Relaxed surfaces of LiGeSbTe3 (P3m1)

Miller indices refer to the conventional cell with roughly a = 4.3 Å, c = 10.7 Å. A slab's termination, or an adsorbate's site, needn't be the most stable one. Unless it was free, the lattice is the bulk crystal's, which may come from another functional.

A (11-20) slab (5 Ge, 5 Li, 5 Sb and 15 Te atoms), relaxed in r2SCAN+rVV10 with the first 6 atoms held:
30
Lattice="7.3641 0 0 0 10.5957 0 0 0 22.7833" pbc="T T F"
Te 4.909 1.793 11.392
Ge 2.455 3.3 11.392
Te 0 5.247 11.392
Sb 4.909 7.052 11.392
Te 2.455 8.913 11.392
Li 0 10.573 11.392
Te 7.326 5.265 7.147
Te 2.23 8.979 7.065
Sb 5.094 6.887 7.196
Te 4.965 1.795 7.303
Li 0.062 0.031 7.439
Ge 2.748 3.188 7.35
Sb 1.238 7.25 9.039
Li 3.541 10.574 8.965
Te 3.641 5.28 9.151
Te 5.954 8.831 9.182
Te 1.194 1.891 9.31
Ge 6.199 3.472 9.296
Te 1.194 1.891 13.473
Ge 6.199 3.472 13.487
Te 3.641 5.28 13.632
Te 5.954 8.831 13.602
Sb 1.238 7.25 13.744
Li 3.541 10.574 13.818
Li 0.062 0.031 15.344
Ge 2.748 3.188 15.433
Te 4.965 1.795 15.48
Te 7.326 5.265 15.636
Sb 5.094 6.887 15.587
Te 2.23 8.979 15.718

A (10-13) slab (5 Ge, 5 Li, 5 Sb and 15 Te atoms), relaxed in r2SCAN+rVV10 with the first 12 atoms held:
30
Lattice="4.2517 0 0 2.1258 15.3064 0 0 0 26.5637" pbc="T T F"
Sb 4.252 3.11 10.935
Te 2.126 5.284 11.429
Li 4.252 7.319 11.777
Te 2.126 9.461 12.238
Ge 4.252 11.391 12.476
Te 2.126 13.624 13.031
Sb 2.126 0.453 13.484
Te 4.252 2.627 13.978
Li 2.126 4.662 14.326
Te 4.252 6.804 14.787
Ge 2.126 8.734 15.025
Te 4.252 10.967 15.58
Te 2.126 14.648 7.279
Ge 2.126 1.125 7.683
Te 4.252 3.663 8.054
Sb 2.126 5.801 8.598
Te 4.252 7.941 8.978
Li 2.126 9.768 9.336
Te 4.252 12.011 9.744
Ge 2.126 13.897 9.937
Te 2.126 0.951 10.488
Sb 2.126 13.152 16.188
Te 2.126 0.083 16.568
Li 4.252 2.205 16.726
Te 2.126 4.167 17.216
Ge 4.252 5.974 17.418
Te 2.126 8.193 18.156
Sb 4.252 10.167 18.353
Li 4.252 14.183 19.034
Te 2.126 12.596 19.086

A (10-13) slab (7 Ge, 7 Li, 7 Sb and 21 Te atoms), relaxed in r2SCAN+rVV10 with the first 14 atoms held:
42
Lattice="4.2517 0 0 2.1258 15.3064 0 0 0 31.6614" pbc="T T F"
Te 2.126 13.624 13.031
Sb 2.126 0.453 13.484
Te 4.252 2.627 13.978
Li 2.126 4.662 14.326
Te 4.252 6.804 14.787
Ge 2.126 8.734 15.025
Te 4.252 10.967 15.58
Sb 2.126 13.102 16.033
Te 4.252 15.276 16.527
Li 4.252 2.004 16.875
Te 2.126 4.147 17.335
Ge 4.252 6.076 17.574
Te 2.126 8.31 18.129
Sb 4.252 10.445 18.582
Te 2.126 14.559 7.195
Ge 2.126 1.048 7.586
Te 4.252 3.634 7.878
Sb 2.126 5.815 8.425
Te 4.252 7.991 8.579
Li 2.126 9.715 9.356
Te 4.252 11.975 9.662
Ge 2.126 13.853 9.839
Te 2.126 0.92 10.373
Sb 4.252 3.075 10.693
Te 2.126 5.344 11.237
Li 4.252 7.478 11.317
Te 2.126 9.457 12.257
Ge 4.252 11.398 12.397
Te 2.126 12.657 19.022
Li 4.252 14.557 19.596
Te 4.252 1.56 19.845
Ge 2.126 3.43 20.216
Te 4.252 5.752 20.799
Sb 2.126 7.927 21.354
Te 4.252 10.151 21.736
Li 2.126 12.255 21.789
Te 4.252 14.207 22.41
Ge 4.252 0.722 22.488
Te 2.126 2.924 23.263
Sb 4.252 4.915 23.534
Te 2.126 7.324 24.241
Li 4.252 8.926 24.168

A (11-20) slab (8 Ge, 8 Li, 8 Sb and 24 Te atoms), relaxed in r2SCAN+rVV10 with the first 12 atoms held:
48
Lattice="7.3641 0 0 0 10.5957 0 0 0 29.1608" pbc="T T F"
Te 1.227 1.793 13.517
Ge 6.137 3.3 13.517
Te 3.682 5.247 13.517
Sb 1.227 7.052 13.517
Te 6.137 8.913 13.517
Li 3.682 10.573 13.517
Te 4.909 1.793 15.643
Ge 2.455 3.3 15.643
Te 0 5.247 15.643
Sb 4.909 7.052 15.643
Te 2.455 8.913 15.643
Li 0 10.573 15.643
Te 2.306 8.879 7.004
Te 0.025 5.224 7.087
Te 5.088 1.777 7.223
Sb 5.054 6.858 7.26
Ge 2.818 3.227 7.372
Li 0.156 10.551 7.53
Li 3.624 10.53 8.827
Ge 6.332 3.437 9.042
Sb 1.28 7.196 9.011
Te 6.006 8.768 9.141
Te 3.699 5.213 9.201
Te 1.338 1.88 9.288
Te 2.401 8.896 11.408
Te 4.931 1.753 11.509
Ge 2.585 3.226 11.55
Te 0.006 5.247 11.462
Li 0.143 0.002 11.554
Sb 5.013 6.967 11.552
Li 3.825 0.002 17.607
Ge 6.267 3.226 17.611
Sb 1.331 6.967 17.609
Te 1.249 1.753 17.652
Te 3.688 5.247 17.699
Te 6.083 8.896 17.753
Te 5.02 1.88 19.872
Te 0.017 5.213 19.96
Te 2.324 8.768 20.019
Ge 2.65 3.437 20.119
Sb 4.962 7.196 20.15
Li 7.306 10.53 20.333
Li 3.838 10.551 21.631
Ge 6.501 3.227 21.788
Te 1.406 1.777 21.938
Sb 1.372 6.858 21.901
Te 3.707 5.224 22.074
Te 5.988 8.879 22.156
